Relaxed structures: Fd-3m ZnGa2O4(100) on P4mm BaTiO3(100)

1 cell of ZnGa2O4(100) on 2 of BaTiO3(100), with [011] along [011]; the film is strained by −3.0% and −4.5% in the plane and +4.5% along its normal. The learned potential PET-MAD placed the film on the substrate, for up to three pairs of terminations. DFT then relaxed up to 6 Å on each side of the interface, with the rest of the substrate held and the rest of the film rigid, and the same atoms of each slab alone.

The interface (10 Ba, 18 Ga, 66 O, 10 Ti and 9 Zn atoms), relaxed in r2SCAN+rVV10:
113
Lattice="3.9762 4.0379 0 -3.9762 4.0379 0 0 0 53.76" pbc="T T F"
O -1.995 6.006 7.009
O 1.981 6.006 7.009
Ba 0.01 0.02 7.054
Ba 0.01 4.058 7.054
O -0.008 1.98 8.919
Ti -1.972 2.074 8.902
Ti 2.004 2.074 8.902
O -1.99 3.969 8.912
O 1.986 3.969 8.912
O -0.008 6.018 8.919
O -1.99 6.01 10.949
O 1.986 6.01 10.949
Ba 0.004 0.014 10.959
Ba 0.004 4.052 10.959
O 0 1.974 12.919
Ti -1.988 2.087 12.919
Ti 1.988 2.087 12.919
O -1.988 3.953 12.919
O 1.988 3.953 12.919
O 0 6.012 12.919
Ba 0 0.013 14.907
Ba 0 4.051 14.907
O -1.988 6.012 14.907
O 1.988 6.012 14.907
O 0 1.974 16.895
Ti -1.988 2.087 16.895
Ti 1.988 2.087 16.895
O -1.988 3.953 16.895
O 1.988 3.953 16.895
O 0 6.012 16.895
Ba 0 0.013 18.884
Ba 0 4.051 18.884
O -1.988 6.012 18.884
O 1.988 6.012 18.884
O 0.042 1.975 20.876
Ti -2.054 2.101 20.871
Ti 1.937 2.105 20.858
O -1.973 3.943 20.869
O 2.004 3.946 20.86
O 0.036 6.008 20.874
Ba -0.006 0.07 22.877
Ba -0.006 4.027 22.902
O -1.97 6.013 22.854
O 1.987 5.995 22.864
O -2.023 3.905 24.739
Ti -2.105 2.152 24.811
Ti 2.121 2.158 24.781
O 2.021 3.921 24.797
O -0.014 1.961 24.9
O 0.006 5.976 24.853
Ga 0.028 1.798 26.74
O -2.144 5.81 26.731
O -1.781 1.992 26.903
Zn -1.335 4.921 28.098
Ga 1.929 5.663 28.746
O -0.024 1.511 28.776
O 2.047 3.778 28.911
O 0.028 5.773 29.121
O -2.111 3.562 29.183
Ga -0.113 7.726 29.244
Zn 1.007 2.637 30.061
O 1.938 5.719 31.029
O 0.054 7.579 31.132
Ga -1.965 3.588 31.197
Ga 0.04 5.609 31.199
O -0.035 3.672 31.33
O -1.915 5.551 31.307
Zn 2.945 4.665 32.289
O -1.923 3.68 33.213
O -0.035 5.552 33.213
Ga 0.014 3.606 33.359
Ga -1.974 5.625 33.358
O 0.065 1.661 33.505
O 1.953 3.531 33.506
Zn 1.008 6.635 34.446
O 0.069 3.537 35.388
O -2.028 5.694 35.386
Ga 0.015 1.588 35.533
Ga 2.003 3.606 35.535
O 2.057 5.555 35.678
O -0.039 7.714 35.679
Zn -0.981 4.616 36.621
O -0.035 1.514 37.562
O 2.054 3.68 37.562
Ga 2.003 5.625 37.707
Ga 0.014 7.644 37.708
O -2.023 3.531 37.855
O 0.065 5.699 37.854
Zn 1.008 2.597 38.795
O 1.949 5.694 39.735
O 0.069 7.575 39.737
Ga -1.973 3.606 39.884
Ga 0.015 5.626 39.882
O -0.039 3.676 40.028
O -1.92 5.555 40.027
Zn 2.937 4.559 40.956
O -1.925 3.7 41.927
O -0.04 5.56 41.908
Ga -1.962 5.65 42.037
O 0.07 1.635 42.115
Ga 0.028 3.619 42.065
O 1.932 3.503 42.22
Zn 0.903 6.708 43.149
Ga -0.075 1.476 44.004
O 0.015 3.45 44.056
O -2.108 5.649 44.235
O 2.024 5.61 44.338
O -0.162 7.732 44.401
Ga 1.918 3.551 44.545
Zn -1.295 4.238 45.281
O 1.437 4.007 46.341
Ga 1.733 5.728 46.281
O -1.893 3.304 46.765

The strained slab of Fd-3m ZnGa2O4(100) alone (18 Ga, 36 O and 9 Zn atoms), relaxed in r2SCAN+rVV10:
63
Lattice="3.9762 4.0379 0 -3.9762 4.0379 0 0 0 33.6" pbc="T T F"
O -2.264 5.534 6.653
Ga 0.1 1.859 7.13
O -1.617 2.158 7.1
Zn -1.363 4.956 8.164
Ga 1.941 5.737 8.908
O 2.056 3.827 9.03
O 0.01 1.562 9.08
O 0.011 5.804 9.229
O -2.116 3.619 9.377
Ga -0.108 7.757 9.431
Zn 1.063 2.717 10.276
O 1.923 5.748 11.201
O 0.039 7.597 11.315
Ga -1.969 3.623 11.369
Ga 0.035 5.639 11.383
O -0.037 3.709 11.519
O -1.909 5.586 11.503
Zn 2.94 4.703 12.47
O -1.924 3.713 13.397
O -0.037 5.585 13.396
Ga 0.013 3.64 13.542
Ga -1.975 5.658 13.542
O 0.064 1.695 13.689
O 1.952 3.564 13.69
Zn 1.006 6.668 14.629
O 0.067 3.57 15.572
O -2.029 5.727 15.57
Ga 0.013 1.621 15.717
Ga 2.002 3.639 15.718
O 2.055 5.589 15.862
O -0.041 7.747 15.863
Zn -0.983 4.649 16.805
O -0.037 1.547 17.745
O 2.052 3.713 17.746
Ga 2.001 5.658 17.891
Ga 0.013 7.678 17.891
O -2.025 3.564 18.039
O 0.063 5.733 18.038
Zn 1.006 2.631 18.978
O 1.947 5.727 19.919
O 0.067 7.608 19.921
Ga -1.975 3.639 20.067
Ga 0.013 5.659 20.066
O -0.041 3.709 20.212
O -1.921 5.589 20.211
Zn 2.935 4.592 21.14
O -1.926 3.733 22.111
O -0.042 5.593 22.092
Ga 0.026 3.652 22.249
Ga -1.963 5.683 22.221
O 0.068 1.668 22.299
O 1.931 3.536 22.404
Zn 0.902 6.741 23.332
Ga -0.077 1.51 24.187
O 0.013 3.483 24.239
O -2.11 5.683 24.418
O 2.022 5.643 24.522
O -0.163 7.766 24.585
Ga 1.916 3.584 24.729
Zn -1.297 4.271 25.465
O 1.435 4.041 26.525
Ga 1.731 5.761 26.465
O -1.895 3.337 26.948

The interface (10 Ba, 18 Ga, 66 O, 10 Ti and 9 Zn atoms), relaxed in r2SCAN+rVV10:
113
Lattice="3.9762 4.0379 0 -3.9762 4.0379 0 0 0 53.76" pbc="T T F"
O -1.995 6.006 7.021
O 1.981 6.006 7.021
Ba 0.01 0.02 7.067
Ba 0.01 4.058 7.067
O -0.008 1.98 8.932
Ti -1.972 2.074 8.915
Ti 2.004 2.074 8.915
O -1.99 3.969 8.925
O 1.986 3.969 8.925
O -0.008 6.018 8.932
Ba 0.004 0.014 10.972
Ba 0.004 4.052 10.972
O -1.99 6.01 10.962
O 1.986 6.01 10.962
O 0 1.974 12.932
Ti -1.988 2.087 12.932
Ti 1.988 2.087 12.932
O -1.988 3.953 12.932
O 1.988 3.953 12.932
O 0 6.012 12.932
Ba 0 0.013 14.92
Ba 0 4.051 14.92
O -1.988 6.012 14.92
O 1.988 6.012 14.92
O 0 1.974 16.908
Ti -1.988 2.087 16.908
Ti 1.988 2.087 16.908
O -1.988 3.953 16.908
O 1.988 3.953 16.908
O 0 6.012 16.908
Ba 0 0.013 18.896
Ba 0 4.051 18.896
O -1.988 6.012 18.896
O 1.988 6.012 18.896
O 0.042 1.971 20.881
Ti -2.042 2.086 20.879
Ti 1.937 2.108 20.873
O -1.969 3.937 20.891
O 2.008 3.95 20.883
O 0.036 6.005 20.873
Ba -3.908 4.037 22.891
Ba -0.024 4.039 22.918
O -1.986 6.038 22.868
O 1.967 6.002 22.877
O -0.083 1.97 24.746
Ti -1.846 1.877 24.822
O -0.073 6.067 24.812
Ti -1.845 6.195 24.798
O -2.009 3.987 24.901
O 1.949 4.023 24.87
Ga -2.152 4.037 26.735
O -2.196 5.844 26.735
O -1.974 2.222 26.907
Zn 0.964 2.664 28.117
Ga 1.646 5.988 28.747
O -2.408 3.987 28.78
O -0.231 6.146 28.926
O 1.74 4.078 29.12
O -0.402 1.871 29.195
Ga 3.694 3.93 29.259
Zn -1.324 5.058 30.071
O 1.681 5.973 31.042
O 3.556 4.107 31.144
Ga -0.398 2.038 31.204
Ga 1.597 4.07 31.213
O 1.555 2.106 31.319
O -0.333 3.977 31.34
Zn 0.665 7.019 32.3
O -0.33 2.099 33.225
O 1.557 3.971 33.224
Ga 1.607 2.026 33.37
Ga -0.381 4.044 33.37
O -2.319 4.119 33.516
O -0.43 5.988 33.518
Zn 2.601 5.054 34.457
O 1.662 1.956 35.4
O -0.435 4.113 35.398
Ga -2.369 4.045 35.544
Ga -0.38 6.063 35.546
O 3.649 3.975 35.69
O 1.553 6.133 35.691
Zn 0.611 3.035 36.633
O -2.419 3.971 37.573
O -0.33 6.137 37.574
Ga 3.595 4.044 37.719
Ga 1.607 6.064 37.719
O -0.43 1.95 37.866
O 1.658 4.119 37.865
Zn -1.376 5.054 38.806
O 3.541 4.113 39.747
O 1.661 5.994 39.748
Ga -0.38 2.025 39.895
Ga 1.607 4.045 39.893
O 1.553 2.095 40.039
O -0.327 3.975 40.038
Zn 0.662 7.122 40.968
O -0.329 2.095 41.923
O 1.541 3.977 41.925
Ga 1.624 2.017 42.052
Ga -0.4 4.015 42.064
O -0.372 5.959 42.142
O -2.29 4.125 42.237
Zn 2.499 5.164 43.148
O 1.765 2.032 43.993
Ga -0.254 6.095 44.056
O 3.577 3.962 44.296
O -0.426 4.178 44.304
Ga -2.39 4.192 44.464
O 1.565 6.291 44.476
Zn 0.816 3.021 45.427
Ga 3.208 4.53 46.126
O 0.891 1.078 46.19
O 1.714 4.002 46.754

The strained slab of Fd-3m ZnGa2O4(100) alone (18 Ga, 36 O and 9 Zn atoms), relaxed in r2SCAN+rVV10:
63
Lattice="3.9762 4.0379 0 -3.9762 4.0379 0 0 0 33.6" pbc="T T F"
O -0.439 4.038 6.697
O 0.36 1.075 7.24
Ga -1.949 4.541 7.308
Zn 0.44 3.007 7.997
Ga 3.636 4.188 8.971
O -0.321 6.29 8.96
O -2.331 3.957 9.13
O 1.669 4.169 9.15
O -0.518 2.03 9.438
Ga 1.498 6.091 9.38
Zn -1.257 5.155 10.283
O 3.541 4.127 11.194
O 1.621 5.958 11.29
Ga -0.378 2.016 11.378
Ga 1.648 4.011 11.36
O 1.575 2.09 11.509
O -0.296 3.974 11.509
Zn 0.586 7.119 12.461
O -0.308 2.099 13.391
O 1.579 3.971 13.39
Ga 1.629 2.025 13.536
Ga -0.359 4.043 13.536
O -2.297 4.118 13.682
O -0.409 5.988 13.684
Zn 2.622 5.054 14.623
O 1.683 1.956 15.566
O -0.413 4.113 15.564
Ga -2.347 4.045 15.71
Ga -0.359 6.063 15.712
O 3.671 3.974 15.855
O 1.575 6.133 15.856
Zn 0.633 3.035 16.799
O -2.397 3.971 17.739
O -0.308 6.137 17.739
Ga 3.617 4.044 17.884
Ga 1.629 6.063 17.885
O -0.409 1.95 18.032
O 1.679 4.118 18.031
Zn -1.354 5.054 18.972
O 3.563 4.113 19.913
O 1.683 5.994 19.914
Ga -0.359 2.025 20.061
Ga 1.629 4.045 20.059
O 1.575 2.095 20.205
O -0.305 3.974 20.204
Zn 0.684 7.122 21.134
O -0.307 2.095 22.088
O 1.563 3.977 22.09
Ga 1.646 2.017 22.218
Ga -0.378 4.015 22.23
O -0.35 5.959 22.308
O -2.269 4.125 22.403
Zn 2.521 5.163 23.314
O 1.787 2.031 24.159
Ga -0.232 6.095 24.222
O 3.599 3.962 24.462
O -0.404 4.178 24.47
Ga -2.369 4.191 24.63
O 1.587 6.291 24.642
Zn 0.838 3.021 25.593
Ga 3.23 4.53 26.292
O 0.913 1.077 26.356
O 1.736 4.001 26.92

The interface (10 Ba, 18 Ga, 66 O, 10 Ti and 9 Zn atoms), relaxed in r2SCAN+rVV10:
113
Lattice="3.9762 4.0379 0 -3.9762 4.0379 0 0 0 53.76" pbc="T T F"
O 0.096 1.929 6.879
O -1.941 3.887 6.901
O 2.035 3.887 6.901
O 0.096 5.967 6.879
Ti -2.064 2.096 7.011
Ti 1.912 2.096 7.011
Ba -0.019 4.047 8.812
Ba 3.957 4.047 8.812
O -1.966 6.004 8.891
O 2.011 6.004 8.891
O 0.048 1.962 10.879
Ti -2.057 2.101 10.896
Ti 1.919 2.101 10.896
O -1.969 3.935 10.881
O 2.007 3.935 10.881
O 0.048 6 10.879
Ba 0 0.013 12.865
Ba 0 4.051 12.865
O -1.988 6.012 12.865
O 1.988 6.012 12.865
O 0 1.974 14.853
Ti -1.988 2.087 14.853
Ti 1.988 2.087 14.853
O -1.988 3.953 14.853
O 1.988 3.953 14.853
O 0 6.012 14.853
Ba 0 0.013 16.841
Ba 0 4.051 16.841
O -1.988 6.012 16.841
O 1.988 6.012 16.841
O 0 1.974 18.829
Ti -1.988 2.087 18.829
Ti 1.988 2.087 18.829
O -1.988 3.953 18.829
O 1.988 3.953 18.829
O 0 6.012 18.829
Ba -0.006 0.013 20.808
Ba -0.008 4.048 20.808
O -1.989 6.007 20.775
O 1.998 6.021 20.837
O -0.006 1.973 22.839
Ti -2.025 2.064 22.753
O -1.987 3.935 22.848
O 1.997 4.003 22.846
O 0.039 6.024 22.789
Ti 1.954 2.092 22.878
O -1.939 6.009 24.67
Ba 0.008 0.014 24.791
Ba -0.028 4.062 24.789
O 1.926 6.012 24.894
O -0.176 2.159 26.779
Ga 2.026 5.998 26.762
O 0.287 5.78 27.103
Zn 0.651 2.537 28.375
O -1.888 2.092 29.027
Ga 0.097 6.021 28.972
O -3.77 3.915 29.071
O -1.831 5.907 29.33
O 0.007 4.07 29.391
Ga -1.953 3.939 29.473
Zn -0.867 0.955 30.273
O 0.071 5.975 31.22
O -1.807 4.11 31.355
Ga 0.15 4.059 31.4
Ga -1.83 6.073 31.407
O 0.195 2.094 31.52
O 2.078 3.972 31.544
Zn -2.899 2.98 32.498
O 0.191 3.969 33.422
O -1.898 6.135 33.421
Ga 0.14 2.025 33.567
Ga 2.128 4.043 33.567
O -1.797 1.95 33.714
O -3.885 4.118 33.715
Zn -0.854 5.052 34.654
O 0.086 1.955 35.595
O 2.183 4.112 35.597
Ga -1.848 2.023 35.741
Ga -3.835 4.043 35.743
O -1.902 3.973 35.888
O 0.194 6.132 35.887
Zn 1.132 3.033 36.83
O -1.898 2.097 37.77
O -3.785 3.969 37.771
Ga -1.848 4.043 37.916
Ga 0.14 6.062 37.916
O 0.091 4.118 38.063
O -1.797 5.988 38.062
Zn -0.854 1.014 39.003
O -1.794 4.112 39.946
O 0.086 5.993 39.944
Ga 0.141 4.043 40.092
Ga -1.848 6.061 40.09
O 0.194 2.094 40.236
O 2.074 3.973 40.236
Zn -2.902 3.09 41.165
O 0.189 3.949 42.136
O -1.903 6.127 42.117
Ga 0.152 1.999 42.245
O -1.793 1.977 42.324
Ga 2.142 4.03 42.274
O 0.07 0.108 42.429
Zn -0.959 4.979 43.357
Ga -1.938 2.135 44.212
O 2.128 4.199 44.264
O 0.006 2 44.443
O 0.161 6.077 44.547
O -2.024 3.954 44.609
Ga 0.055 0.06 44.753
Zn 0.818 3.411 45.489
O 3.551 3.642 46.55
Ga -0.13 5.959 46.489
O 0.221 4.345 46.973
